Relaxed point defects in InAlP2 (P-4m2)

Each is one defect in a periodic cell, named by the atoms that it adds and removes. Nearby atoms may have rearranged, and its site needn't be the most stable one. Unless it was free, the lattice is the bulk crystal's, which may come from another functional.

Si in place of one P atom (Al24In24P47Si, charge -1), relaxed in r2SCAN:
96
Lattice="0 8.0328 11.3865 8.0328 -12.0491 0 8.0328 12.0491 0" pbc="T T T"
In 8.033 -12.013 0.025
In 8.034 -8.069 0.019
In 4.016 -4.013 0
In 8.033 -4.004 0.008
In 12.05 -4.014 0
In 8.033 0.014 0.002
In 8.033 8.028 0.001
P 8.031 -6.002 1.537
P 4.014 -2.002 1.547
P 12.05 -2.003 1.548
P 4.013 6.022 1.545
P 8.032 6.012 1.543
P 12.052 6.022 1.544
P 8.032 10.019 1.541
Si 8.032 -10.041 1.575
P 8.031 -1.99 1.551
P 4.047 2.01 1.554
P 8.032 2.015 1.552
P 12.017 2.011 1.554
Al 6.031 -6.02 2.842
Al 10.029 -6.019 2.84
Al 6.02 -2.002 2.848
Al 10.04 -2.001 2.846
Al 6.034 2.01 2.846
Al 10.029 2.01 2.846
Al 6.022 6.023 2.839
Al 10.04 6.022 2.839
Al 6.031 10.04 2.844
Al 10.031 10.041 2.844
Al 2.033 2.01 2.854
Al 14.029 2.009 2.854
P 6.023 -4.01 4.144
P 10.044 -4.01 4.142
P 6.025 0.002 4.148
P 10.042 0.002 4.148
P 2.032 4.035 4.149
P 6.026 4.02 4.141
P 10.039 4.02 4.141
P 6.022 8.028 4.141
P 10.043 8.028 4.139
P 2.033 -0.013 4.156
P 14.036 -0.014 4.155
P 14.035 4.033 4.151
In 8.033 -8.033 5.666
In 8.034 -4.016 5.695
In 4.019 -0.014 5.711
In 8.034 0 5.699
In 12.05 -0.012 5.708
In 4.018 4.035 5.696
In 8.032 4.023 5.692
In 12.046 4.034 5.696
In 4.017 8.037 5.697
In 8.033 8.038 5.69
In 12.047 8.036 5.696
In 8.034 12.054 5.672
P 8.03 -6.033 7.233
P 8.032 -2.009 7.246
P 4.012 2.017 7.234
P 8.032 2.016 7.242
P 12.052 2.017 7.235
P 4.024 6.029 7.248
P 8.032 6.03 7.244
P 12.038 6.03 7.248
P 8.03 10.046 7.239
P 8.031 14.06 7.231
P 4.009 10.035 7.257
P 12.054 10.032 7.259
Al 6.015 2.015 8.533
Al 10.047 2.016 8.533
Al 2.007 6.022 8.531
Al 6.024 6.034 8.545
Al 10.036 6.036 8.545
Al 14.052 6.023 8.534
Al 6.023 10.04 8.541
Al 10.036 10.041 8.54
Al 6.024 14.057 8.533
Al 10.037 14.057 8.532
Al 6.027 -2.012 8.556
Al 10.035 -2.012 8.557
P 6.033 0.019 9.813
P 10.034 0.02 9.812
P 2.009 4.013 9.831
P 6.027 4.024 9.834
P 10.04 4.025 9.834
P 14.057 4.012 9.831
P 1.998 8.012 9.818
P 6.022 8.036 9.843
P 10.044 8.039 9.843
P 14.068 8.013 9.821
P 6.017 12.05 9.833
P 10.047 12.051 9.832
In 3.991 8.045 11.381
In 12.073 8.045 11.383
In 3.993 12.041 11.379
In 8.032 12.045 11.376
In 12.072 12.041 11.378

Si in place of one P atom (Al24In24P47Si, charge +1), relaxed in r2SCAN:
96
Lattice="0 8.0328 11.3865 8.0328 -12.0491 0 8.0328 12.0491 0" pbc="T T T"
In 8.03 -4.065 0.001
In 4.012 -4.011 0.008
In 12.043 -4.01 0.008
In 4.017 0.013 0.011
In 8.028 -0.005 0.007
In 12.035 0.011 0.01
In 4.02 4.012 0.006
In 12.033 4.012 0.006
P 8.028 -6.138 1.548
P 4.01 -2 1.548
P 4.012 6.022 1.546
P 12.038 6.021 1.545
P 8.023 6.056 1.528
P 8.024 10.151 1.55
P 8.026 -2.039 1.554
P 12.042 -2 1.551
P 4.054 2.014 1.561
P 8.028 2.017 1.555
P 11.998 2.012 1.561
Si 8.028 -10.036 1.679
Al 6.001 -6.053 2.846
Al 10.049 -6.048 2.848
Al 6.012 -2.015 2.848
Al 10.037 -2.015 2.846
Al 6.02 6.038 2.835
Al 10.025 6.036 2.833
Al 2.091 2.029 2.897
Al 6.039 2.016 2.856
Al 10.013 2.011 2.856
Al 13.962 2.013 2.894
Al 6.005 10.076 2.85
Al 10.045 10.079 2.851
P 6.019 -4.032 4.13
P 10.035 -4.027 4.131
P 6.025 -0.003 4.141
P 10.032 -0.004 4.142
P 6.029 4.032 4.141
P 10.025 4.03 4.14
P 6.03 8.046 4.124
P 10.02 8.045 4.123
P 2.027 0.005 4.176
P 14.029 -0.002 4.18
P 2.04 4.04 4.188
P 14.023 4.028 4.18
In 8.026 -4.024 5.678
In 4.03 0.002 5.712
In 8.028 0.001 5.689
In 12.027 -0.003 5.712
In 4.042 4.033 5.719
In 8.027 4.027 5.695
In 12.014 4.026 5.71
In 16.061 4.012 5.687
In 4.02 8.033 5.674
In 8.025 8.042 5.69
In 12.03 8.031 5.67
In 8.029 12.064 5.694
P 8.025 -6.022 7.24
P 8.027 -2.014 7.231
P 8.027 2.01 7.246
P 8.027 6.03 7.246
P 12.024 6.035 7.246
P 4.018 10.031 7.237
P 8.024 10.045 7.243
P 12.029 10.028 7.233
P 4.017 2.012 7.256
P 12.039 2.014 7.252
P 4.029 6.042 7.252
P 8.027 14.067 7.252
Al 6.001 -2.017 8.5
Al 10.047 -2.016 8.507
Al 6.018 2.023 8.535
Al 10.035 2.026 8.531
Al 2.006 6.024 8.523
Al 10.023 6.035 8.55
Al 14.04 6.017 8.518
Al 6.021 10.038 8.542
Al 10.025 10.042 8.54
Al 6.018 14.065 8.543
Al 10.033 14.069 8.546
Al 6.028 6.033 8.552
P 5.989 -0.012 9.804
P 10.068 -0.004 9.802
P 2.009 4.034 9.84
P 6.025 4.015 9.848
P 10.034 4.016 9.846
P 14.046 4.031 9.839
P 2.028 8.039 9.814
P 6.025 8.035 9.847
P 10.031 8.036 9.844
P 14.021 8.032 9.807
P 6.013 12.054 9.826
P 10.04 12.054 9.828
In 8.019 -3.918 11.273
In 8.03 -0.079 11.259
In 8.026 12.057 11.367
In 8.026 16.131 11.372

Si in place of one P atom (Al24In24P47Si, atomic moments summing to 0.5 μB), relaxed in r2SCAN:
96
Lattice="0 8.0328 11.3865 8.0328 -12.0491 0 8.0328 12.0491 0" pbc="T T T"
In 4.015 -4.014 0.008
In 8.033 -4.045 0.01
In 12.049 -4.013 0.009
In 4.011 0.011 0.012
In 8.031 0 0.012
In 12.048 0.01 0.013
In 4.014 4.011 0.008
In 12.048 4.01 0.008
In 8.03 8.069 0.001
P 8.03 -6.084 1.548
P 8.029 6.04 1.544
Si 8.031 -10.039 1.646
P 4.014 -2.004 1.553
P 8.029 -2.022 1.558
P 12.046 -2.004 1.556
P 4.054 2.012 1.564
P 8.03 2.015 1.557
P 12.006 2.011 1.564
P 4.013 6.023 1.552
P 12.045 6.022 1.551
P 8.03 10.098 1.553
Al 6.022 6.03 2.846
Al 10.034 6.029 2.845
Al 6.016 -6.04 2.852
Al 10.041 -6.036 2.852
Al 6.018 -2.01 2.855
Al 10.039 -2.009 2.854
Al 2.073 2.017 2.89
Al 6.039 2.011 2.859
Al 10.019 2.01 2.858
Al 13.986 2.007 2.889
Al 6.017 10.06 2.855
Al 10.042 10.062 2.855
P 6.024 -4.024 4.142
P 10.039 -4.021 4.142
P 6.029 4.024 4.147
P 10.032 4.023 4.147
P 6.028 8.038 4.137
P 10.032 8.038 4.136
P 2.033 -0.004 4.176
P 6.027 -0.002 4.151
P 10.036 -0.002 4.152
P 14.032 -0.009 4.178
P 2.036 4.036 4.177
P 14.032 4.028 4.174
In 8.031 -4.021 5.694
In 4.028 -0.006 5.719
In 8.032 -0.001 5.702
In 12.036 -0.007 5.719
In -0.001 4.013 5.687
In 4.032 4.033 5.715
In 8.03 4.025 5.702
In 12.03 4.029 5.711
In 4.02 8.031 5.69
In 8.03 8.038 5.698
In 12.04 8.03 5.688
In 8.033 12.057 5.692
P 8.028 -6.028 7.245
P 8.03 -2.013 7.246
P 8.031 2.013 7.25
P 12.046 2.016 7.25
P 4.017 10.03 7.249
P 8.028 10.045 7.246
P 12.039 10.028 7.248
P 8.031 14.062 7.248
P 4.016 2.015 7.251
P 4.029 6.034 7.257
P 8.03 6.03 7.253
P 12.03 6.031 7.254
Al 6.011 -2.016 8.529
Al 10.046 -2.015 8.532
Al 6.018 2.017 8.539
Al 10.042 2.02 8.538
Al 2.008 6.022 8.533
Al 14.045 6.018 8.532
Al 6.023 10.039 8.547
Al 10.031 10.041 8.545
Al 6.023 14.06 8.544
Al 10.036 14.062 8.545
Al 6.028 6.033 8.557
Al 10.029 6.034 8.556
P 6.004 -0.001 9.812
P 10.061 0.003 9.81
P 2.009 4.023 9.841
P 6.027 4.017 9.845
P 10.039 4.018 9.845
P 14.054 4.021 9.84
P 2.023 8.029 9.821
P 10.037 8.038 9.849
P 14.036 8.025 9.817
P 6.02 12.051 9.836
P 10.043 12.052 9.836
P 6.026 8.037 9.851
In 8.025 -3.952 11.325
In 8.034 -0.064 11.317
In 8.031 12.055 11.382

Mg in place of one Al atom (Al23In24MgP48, charge -1), relaxed in r2SCAN:
96
Lattice="0 8.0328 11.3865 8.0328 -12.0491 0 8.0328 12.0491 0" pbc="T T T"
In 8.006 -8.042 0.001
In 4.017 -4.016 -0.001
In 8.03 -4.019 0.004
In 12.053 -4.021 0.004
In 4.036 0.004 0.008
In 8.029 0.004 0
In 12.052 0.004 0.001
In 16.044 0.003 0.009
In 4.041 4.009 0.002
In 8.03 8.033 0.001
P 7.927 -10.042 1.5
P 12.046 -2.006 1.55
P 4.119 2.007 1.5
P 8.061 2.009 1.545
P 12.017 2.01 1.546
P 8.031 6.015 1.544
P 12.048 6.016 1.542
P 8.033 -6.02 1.551
P 4.011 -2.02 1.554
P 8.031 -2.004 1.551
P 4.01 6.028 1.553
P 8.036 10.029 1.556
Al 6.023 -6.032 2.846
Al 6.018 -2.007 2.85
Al 10.038 -1.982 2.85
Mg 2.006 2.007 2.85
Al 6.048 2.007 2.819
Al 10.037 2.003 2.847
Al 14.028 2.006 2.818
Al 6.019 6.018 2.845
Al 10.038 5.992 2.841
Al 6.025 10.042 2.848
Al 10.036 -5.982 2.874
Al 10.039 9.997 2.878
P 6.025 -4.021 4.142
P 6.025 0.002 4.142
P 14.058 0.001 4.141
P 6.024 4.012 4.139
P 10.04 3.999 4.144
P 14.056 4.01 4.14
P 6.024 8.029 4.142
P 10.04 7.977 4.144
P 10.041 -3.968 4.15
P 10.041 0.01 4.155
P 2.009 4.132 4.182
P 10.041 11.934 4.188
In 8.047 -8 5.686
In 8.032 -4.017 5.701
In 4.004 -0.025 5.693
In 8.023 -0.004 5.697
In 12.06 -0.004 5.696
In 4.001 4.047 5.689
In 8.027 4.011 5.686
In 12.052 4.012 5.686
In 4.017 8.033 5.701
In 8.034 8.026 5.696
In 12.047 8.026 5.695
In 8.045 12.025 5.694
P 4.009 2.014 7.219
P 8.031 2.008 7.245
P 12.047 2.009 7.244
P 8.034 6.012 7.242
P 12.042 6.014 7.243
P 8.036 14.066 7.219
P 8.023 -6.014 7.266
P 8.035 -2.01 7.253
P 4.023 6.036 7.266
P 4.01 10.041 7.253
P 8.022 10.023 7.258
P 12.056 10.023 7.258
Al 6.024 -2.018 8.546
Al 6.006 2.011 8.521
Al 10.039 1.999 8.546
Al 6.031 6.024 8.542
Al 10.037 6.018 8.542
Al 14.044 6.024 8.542
Al 6.02 10.031 8.546
Al 10.038 10.035 8.539
Al 6.037 14.061 8.52
Al 10.038 14.059 8.522
Al 10.038 -2.009 8.56
Al 2.005 6.033 8.555
P 6.016 0.009 9.809
P 2.006 4.011 9.834
P 6.027 4.012 9.829
P 10.042 4.012 9.838
P 14.056 4.012 9.828
P 6.033 8.02 9.829
P 10.042 8.026 9.837
P 14.048 8.02 9.829
P 6.031 12.059 9.809
P 10.04 12.051 9.826
P 10.04 0.002 9.851
P 2.007 8.033 9.856
In 8.027 12.044 11.375
In 12.053 12.044 11.374

Mg in place of one Al atom (Al23In24MgP48, atomic moments summing to 0.6 μB), relaxed in r2SCAN:
96
Lattice="0 8.0328 11.3865 8.0328 -12.0491 0 8.0328 12.0491 0" pbc="T T T"
In 4.04 0.009 -0.001
In 16.045 0.008 -0.001
P 7.933 -10.04 1.504
P 8.039 -6.024 1.548
P 4.016 -2.016 1.55
P 8.035 -2.003 1.548
P 12.05 -2.005 1.548
P 4.121 2.01 1.505
P 8.065 2.012 1.544
P 12.021 2.011 1.544
P 4.016 6.026 1.548
P 8.035 6.017 1.54
P 12.052 6.016 1.539
P 8.041 10.034 1.552
Al 6.027 -6.03 2.838
Al 6.023 -2.005 2.844
Al 10.042 -1.984 2.843
Mg 2.009 2.011 2.845
Al 6.054 2.01 2.817
Al 10.042 2.006 2.842
Al 14.03 2.008 2.815
Al 6.025 6.022 2.839
Al 10.043 5.999 2.833
Al 6.029 10.044 2.841
Al 10.042 -5.985 2.861
Al 10.044 10.004 2.865
P 6.029 -4.02 4.137
P 10.046 -3.974 4.146
P 6.03 0.002 4.138
P 14.062 0.002 4.136
P 6.03 4.016 4.137
P 10.045 4.004 4.14
P 14.06 4.014 4.136
P 6.029 8.032 4.137
P 10.045 7.985 4.14
P 10.045 0.009 4.15
P 2.013 4.135 4.188
P 10.043 11.935 4.19
In 8.047 -8 5.68
In 8.035 -4.017 5.689
In 4.01 -0.022 5.685
In 8.028 -0.003 5.689
In 12.062 -0.004 5.688
In 4.009 4.049 5.684
In 8.033 4.013 5.68
In 12.056 4.013 5.679
In 4.022 8.034 5.69
In 8.038 8.029 5.686
In 12.051 8.03 5.685
In 8.045 12.029 5.687
P 8.039 -2.01 7.247
P 4.014 2.014 7.22
P 8.035 2.008 7.243
P 12.05 2.008 7.241
P 8.039 6.014 7.24
P 12.047 6.015 7.238
P 4.015 10.042 7.249
P 8.041 14.068 7.221
P 8.027 -6.01 7.264
P 4.028 6.04 7.265
P 8.028 10.024 7.255
P 12.06 10.024 7.254
Al 6.028 -2.015 8.538
Al 6.012 2.014 8.517
Al 10.042 2.003 8.539
Al 2.01 6.036 8.549
Al 6.036 6.028 8.539
Al 10.042 6.021 8.534
Al 14.047 6.024 8.535
Al 6.024 10.034 8.54
Al 10.043 10.036 8.534
Al 6.038 14.062 8.516
Al 10.043 14.063 8.521
Al 10.042 -2.009 8.551
P 6.021 0.009 9.806
P 10.043 0.002 9.846
P 2.011 4.017 9.833
P 6.031 4.015 9.826
P 10.045 4.013 9.836
P 14.059 4.013 9.825
P 6.038 8.025 9.827
P 10.046 8.026 9.834
P 14.051 8.022 9.824
P 6.034 12.06 9.806
P 10.045 12.052 9.821
P 2.01 8.037 9.855
In 8.01 -0.011 11.377
In 4.023 4.018 11.378
In 8.033 4.015 11.383
In 12.056 4.014 11.382
In 8.034 8.04 11.379
In 12.055 8.039 11.379
In 4.043 12.04 11.377
In 8.031 12.045 11.366
In 12.056 12.045 11.366
In 8.032 16.068 11.378

Be in place of one In atom (Al12BeIn11P24, charge -1), loosely relaxed in r2SCAN:
48
Lattice="-4.0164 -8.0328 -5.6932 4.0164 -8.0328 5.6932 -8.0328 4.0164 5.6932" pbc="T T T"
Al -2.068 -10.017 -2.919
Al -5.976 -6.054 -2.919
Al -2.074 -6.058 -2.922
P -2.003 -12.023 -1.573
P -6.028 -8.037 -1.567
P -2.026 -8.039 -1.557
P -6.047 -4.046 -1.583
P -2.022 -4.046 -1.583
In -8.115 -4.03 -0.054
In -4 -12.051 0.002
In 0.01 -12.111 0.028
In -4.034 -8.053 0.014
In -0.004 -8.032 -0.001
In -4.033 -4.015 -0.019
In -0.011 -3.952 0.019
Be 0.001 -0.005 0.001
P -0.013 -14.282 1.369
P -0.007 -1.789 1.371
P -8.039 -6.02 1.54
P -8.041 -2.025 1.531
P -4.016 -2.006 1.54
P -4.039 -10.061 1.593
P 0.03 -10.045 1.573
P -4.01 -6.024 1.551
P 0.034 -6.014 1.567
Al -1.996 -10.048 2.848
Al -6.03 -6.031 2.841
Al -1.986 -6.024 2.843
Al -6.032 -2.008 2.829
Al -1.953 -1.978 2.771
Al -6.061 -10.095 2.917
Al 2.042 -9.988 2.918
Al 2.045 -6.072 2.916
P -6.015 -8.034 4.145
P -1.963 -8.032 4.145
P -6.02 -4.017 4.133
P -1.98 -3.989 4.104
P -6.041 -0.004 4.132
P -6.262 -12.048 4.303
P 2.235 -8.028 4.313
In -3.991 -8.03 5.697
In 0.089 -8.014 5.687
In -3.994 -4.003 5.678
In -4.024 0 5.684
P -4.014 -6.012 7.24
P -4.014 -2.003 7.246
P -0.027 -6.007 7.275
Al -2.044 -5.969 8.604

Be in place of one In atom (Al12BeIn11P24, charge +1), loosely relaxed in r2SCAN:
48
Lattice="-4.0164 -8.0328 -5.6932 4.0164 -8.0328 5.6932 -8.0328 4.0164 5.6932" pbc="T T T"
P -4.03 -6.86 -4.119
Al -2.033 -9.867 -2.846
Al -6.039 -6.161 -2.846
P -2.104 -4.079 -1.658
P -2.079 -11.995 -1.628
P -6.029 -4.089 -1.607
P -6.109 -8.025 -1.407
P -1.97 -8.02 -1.39
In -8.097 -4.045 -0.078
In -4.018 -12.046 0.029
In -4.06 -4.025 0.004
In -8.107 -8.006 0.107
In -4.05 -8.039 0.07
P -8.026 -2.052 1.523
P -4.005 -1.999 1.528
P -4.031 -10.061 1.596
P 0.024 -10.072 1.611
P -8.06 -5.971 1.586
P -4.021 -6.008 1.579
P 0.021 -5.991 1.612
P -0.026 -1.158 1.592
Al -6.032 -6.001 2.85
Al -10.042 -2.175 2.807
Al -6.016 -2.023 2.814
Al -6.05 -10.109 2.878
Al -2.026 -10.068 2.869
Al -2.023 -6.002 2.873
Al -2.026 -1.863 2.857
P -5.965 -8.055 4.119
P -1.956 -8.037 4.134
P -1.954 -3.944 4.087
P -5.996 0.017 4.11
P -6.211 -12.065 4.222
P 2.192 -8.047 4.223
P -6.005 -4.003 4.153
In -8.038 -7.761 5.45
In -8.076 -0.302 5.423
In -3.961 -8.05 5.708
In 0.089 -8.031 5.661
In -3.965 -3.984 5.658
In -7.963 -4.014 5.757
P -3.987 -6.016 7.199
P -0.004 -6.038 7.241
P -4.014 -2.013 7.255
Al -2.022 -5.971 8.541
Al -5.947 -5.995 8.552
Al -5.966 -2.05 8.583
Be -4.011 -4.032 11.064

Pd in place of one In atom (Al12In11P24Pd, charge -1, atomic moments summing to 1.2 μB), relaxed in r2SCAN:
48
Lattice="-4.0164 -8.0328 -5.6932 4.0164 -8.0328 5.6932 -8.0328 4.0164 5.6932" pbc="T T T"
Pd -4.008 -8.024 -5.683
Al -2.042 -10.03 -2.842
Al -5.999 -6.031 -2.844
Al -2.04 -6.028 -2.84
P -1.988 -12.063 -1.56
P -6.036 -8.028 -1.528
P -2.003 -8.031 -1.525
P -6.063 -4.018 -1.541
P -2.021 -4.003 -1.549
In 0.017 -12.152 0.027
In -3.99 -12.064 0
In -4.021 -8.038 0.017
In 0.008 -8.033 0.015
In -8.159 -4.017 -0.045
In -4.036 -4.002 0.006
In -0.009 -3.912 0.029
P -0.002 -14.203 1.539
P 0.013 -10.07 1.548
P -8.063 -6.01 1.546
P 0.018 -5.996 1.548
P -8.061 -2.018 1.539
P -0.001 -1.85 1.53
P -4.011 -10.055 1.562
P -4.017 -6.02 1.563
P -4.009 -1.992 1.561
Al -6.048 -10.081 2.839
Al -1.993 -10.051 2.848
Al -6.046 -6.03 2.836
Al -1.989 -6.026 2.844
Al -6.044 -1.999 2.827
Al -1.976 -1.987 2.844
P -6.204 -12.061 4.142
P -6.025 -8.052 4.119
P -1.953 -8.037 4.137
P -6.033 -4.015 4.122
P -1.987 -4.014 4.13
P -6.056 0.014 4.121
P 2.189 -8.04 4.16
In -3.997 -8.052 5.662
In 0.128 -8.034 5.661
In -4.011 -4.015 5.666
In -4.048 0.019 5.68
P -4.015 -6.037 7.198
P 0.016 -6.035 7.245
P -4.02 -2 7.206
Al -5.998 -6.003 8.541
Al -2.022 -6.001 8.518
Al -5.998 -2.04 8.545

Pd in place of one In atom (Al12In11P24Pd, charge +1), relaxed in r2SCAN:
48
Lattice="-4.0164 -8.0328 -5.6932 4.0164 -8.0328 5.6932 -8.0328 4.0164 5.6932" pbc="T T T"
P -4.022 -6.226 -4.13
Al -1.997 -9.995 -2.807
Al -6.053 -6.056 -2.803
Al -1.998 -6.058 -2.8
P -1.99 -12.051 -1.553
P -6.043 -8.028 -1.5
P -2.007 -8.033 -1.479
P -6.091 -4.03 -1.535
P -2.052 -4.016 -1.54
Pd -0.001 -16.05 0.004
In -3.992 -12.051 0.004
In -8.184 -4.022 -0.013
In -4.065 -4.019 0.029
In -0.011 -3.906 -0.005
In -4.032 -8.043 0.053
P -8.068 -6.015 1.547
P -8.071 -2.01 1.528
P -0.004 -1.79 1.544
P -4.009 -10.071 1.588
P 0.019 -10.092 1.561
P -4.008 -6.025 1.581
P 0.039 -5.982 1.554
P -4.017 -1.995 1.556
Al -6.071 -10.039 2.803
Al -6.04 -6.022 2.832
Al -1.974 -6.012 2.843
Al -6.056 -2.007 2.821
Al -1.99 -10.062 2.86
Al -2.026 -1.959 2.873
P -6.271 -12.068 4.113
P -6.009 -8.05 4.111
P -1.903 -8.035 4.121
P 2.243 -8.045 4.129
P -6.034 -4.013 4.112
P -1.961 -3.997 4.115
P -6.068 0.014 4.104
In -3.966 -8.065 5.631
In -4.006 -4.007 5.626
In -7.994 -8.142 5.687
In 0.144 -8.035 5.691
In -8 -4.021 5.71
In -4.074 0.034 5.67
P -4.021 -6.04 7.145
P 0.007 -6.023 7.247
P -4.013 -1.995 7.169
Al -5.968 -6.065 8.5
Al -2.064 -6.044 8.467
Al -5.957 -1.984 8.505

Pd in place of one In atom (Al12In11P24Pd, charge +3), relaxed in r2SCAN:
48
Lattice="-4.0164 -8.0328 -5.6932 4.0164 -8.0328 5.6932 -8.0328 4.0164 5.6932" pbc="T T T"
Al -6.08 -6.077 -2.848
P -2.013 -12.017 -1.565
P -2.066 -4.051 -1.557
P -6.06 -4.049 -1.584
P -6.036 -8.039 -1.541
P -2.028 -8.043 -1.512
In -4.006 -12.03 0.006
In -4.046 -8.04 0.035
In -8.054 -4.031 0.027
In -4.062 -4.042 0.013
P 0.007 -1.846 1.447
P -0.019 -14.196 1.45
P -8.018 -6.039 1.543
P -8.044 -2.014 1.537
P -4.025 -2.022 1.532
P -4.035 -10.068 1.606
P 0.018 -10.05 1.584
P -4.003 -6.035 1.57
P 0.036 -6.016 1.581
Al -6.076 -9.996 2.848
Al -9.989 -5.973 2.841
Al -6.004 -6.009 2.842
Al -1.985 -6.001 2.843
Al -10.027 -2.062 2.841
Al -6.03 -2.015 2.835
Al -2.039 -1.964 2.832
Al -2.003 -10.047 2.857
P -5.991 -8.018 4.142
P -1.944 -8.022 4.12
P -6.023 -4.015 4.13
P -1.966 -3.985 4.106
P -6.035 -0.013 4.127
P -6.221 -12.058 4.23
P 2.178 -8.035 4.223
In -8.005 -8.029 5.65
In -3.989 -4.003 5.644
In -8.047 -0.007 5.639
In -3.965 -8.044 5.676
In 0.023 -8.022 5.738
Pd 4.004 -8.033 5.691
In -8.008 -4.012 5.68
In -4.04 0.004 5.682
P -4.015 -6.02 7.212
P -0.032 -5.997 7.248
P -4.011 -2.008 7.219
Al -5.976 -6.077 8.529
Al -2.066 -6.062 8.537
Al -5.966 -1.959 8.531

Pd in place of one In atom (Al12In11P24Pd, charge -3), relaxed in r2SCAN:
48
Lattice="-4.0164 -8.0328 -5.6932 4.0164 -8.0328 5.6932 -8.0328 4.0164 5.6932" pbc="T T T"
Al -2.072 -10.058 -2.866
Al -5.925 -6.006 -2.884
Al -2.067 -5.998 -2.87
P -1.971 -12.071 -1.552
P -1.995 -8.026 -1.553
P -6.009 -8.025 -1.549
P -6.013 -4.009 -1.537
P -1.973 -3.989 -1.542
In -8.124 -4.012 -0.066
In -3.973 -12.076 0.007
In -8.023 -8.031 0.002
In -3.999 -8.039 -0.001
In -0.002 -8.029 0.014
Pd -12.014 -4.017 0.005
In -3.991 -3.987 -0.001
In 0.008 -12.151 0.083
In 0.008 -3.907 0.085
P 0.025 -14.203 1.502
P 0.02 -1.856 1.506
P -4.001 -10.047 1.557
P 0.024 -10.038 1.557
P -8.048 -6.011 1.552
P -4.016 -6.016 1.56
P 0.007 -6.017 1.559
P -8.039 -2.019 1.556
P -3.989 -1.989 1.572
Al -6.042 -6.043 2.849
Al -6.019 -1.99 2.844
Al -1.913 -2.005 2.815
Al -6.016 -10.126 2.89
Al -1.982 -10.041 2.852
Al 2.018 -9.955 2.914
Al 2.007 -6.107 2.908
Al -1.994 -6.036 2.858
P -6.034 -8.057 4.143
P -6.012 -4.019 4.141
P -1.991 -4.021 4.149
P -6.03 0.016 4.15
P -6.16 -12.058 4.202
P -1.992 -8.036 4.159
P 2.189 -8.029 4.231
In 0.13 -8.027 5.639
In -4.015 -8.033 5.703
In -3.995 -4.025 5.714
P -4.006 -6.029 7.264
P 0.038 -6.044 7.257
P -4.016 -2.008 7.252
Al -1.972 -5.956 8.578

Pd in place of one In atom (Al12In11P24Pd, charge -2, atomic moments summing to 0.6 μB), loosely relaxed in r2SCAN:
48
Lattice="-4.0164 -8.0328 -5.6932 4.0164 -8.0328 5.6932 -8.0328 4.0164 5.6932" pbc="T T T"
Al -2.07 -10.023 -2.861
Al -5.956 -6.051 -2.888
Al -2.034 -6.011 -2.863
P -1.991 -12.069 -1.573
P -6.013 -4.031 -1.572
P -2.006 -3.996 -1.554
P -6.042 -8.033 -1.534
P -1.997 -8.017 -1.542
In -8.107 -3.994 -0.078
In 0.014 -12.181 0.027
In -8.06 -8.006 0.006
In -4.015 -8.028 -0.008
In -0.001 -8.029 0.017
In -4.017 -3.994 -0.002
In -0.018 -3.881 0.054
P 0.046 -14.248 1.502
P 0.008 -10.081 1.522
P -4 -10.043 1.53
P -8.066 -5.985 1.543
P 0.006 -5.994 1.549
P -8.04 -2.002 1.536
P -0.04 -1.824 1.544
P -4.028 -6.016 1.554
P -4.023 -1.99 1.567
Al -6.009 -10.078 2.841
Al -1.991 -10.055 2.829
Al -6.055 -6.012 2.839
Al -2.003 -6.037 2.844
Al -6.044 -1.97 2.843
Al -1.986 -2.009 2.847
Al 1.998 -9.99 2.869
Al 2.015 -6.101 2.884
P -6.028 -8.034 4.113
P -1.993 -8.047 4.133
P -6.029 -3.996 4.134
P -2.004 -4.03 4.142
P -6.052 0.048 4.14
P -6.139 -12 4.172
P 2.14 -8.062 4.197
In 0.094 -8.037 5.643
In -4.014 -8.02 5.679
In -4.013 -4.008 5.696
In 0.03 -4.041 5.687
Pd -8.003 3.981 5.696
P -4.02 -6.015 7.237
P 0.02 -6.04 7.245
P -4.02 -1.993 7.235
Al -2.005 -5.935 8.558

Pd in place of one In atom (Al12In11P24Pd, atomic moments summing to 0.6 μB), loosely relaxed in r2SCAN:
48
Lattice="-4.0164 -8.0328 -5.6932 4.0164 -8.0328 5.6932 -8.0328 4.0164 5.6932" pbc="T T T"
P -3.977 -6.246 -4.164
Al -2.03 -9.999 -2.825
Al -6.013 -6.078 -2.846
P -1.994 -12.065 -1.567
P -6.056 -4.045 -1.565
P -6.053 -8.038 -1.506
P -2.002 -8.025 -1.499
P -2.042 -4.022 -1.549
In -3.989 -12.064 -0.001
In -4.028 -8.028 0.024
In -8.144 -4.002 -0.045
In -4.054 -4.014 0.016
In -0.025 -3.896 0.017
P -3.994 -10.054 1.548
P 0.019 -10.107 1.536
P -8.073 -5.99 1.547
P -8.046 -2 1.527
P -4.018 -6.02 1.571
P 0.028 -5.989 1.558
P -4.032 -1.999 1.565
P -0.06 -1.806 1.576
Al -1.986 -10.069 2.837
Al -6.027 -10.03 2.798
Al -6.049 -6.003 2.836
Al -1.989 -6.031 2.846
Al -6.054 -1.98 2.839
Al -10.025 -2.033 2.865
Al -2.044 -1.995 2.888
P -6.2 -11.992 4.127
P -1.934 -8.053 4.121
P -6.008 -8.031 4.106
P -6.034 -3.995 4.127
P -1.986 -4.026 4.137
P -6.067 0.045 4.129
P 2.194 -8.08 4.165
In -3.977 -8.038 5.648
In -7.997 -8.163 5.681
In 0.117 -8.045 5.676
In -8.012 -4.025 5.716
In -4.016 -4.005 5.663
In -4.069 0.04 5.693
Pd -8.002 3.975 5.709
P -4.018 -6.028 7.188
P 0.009 -6.033 7.245
P -4.012 -1.99 7.2
Al -5.996 -6.044 8.521
Al -2.044 -5.981 8.514
Al -5.974 -2.039 8.541
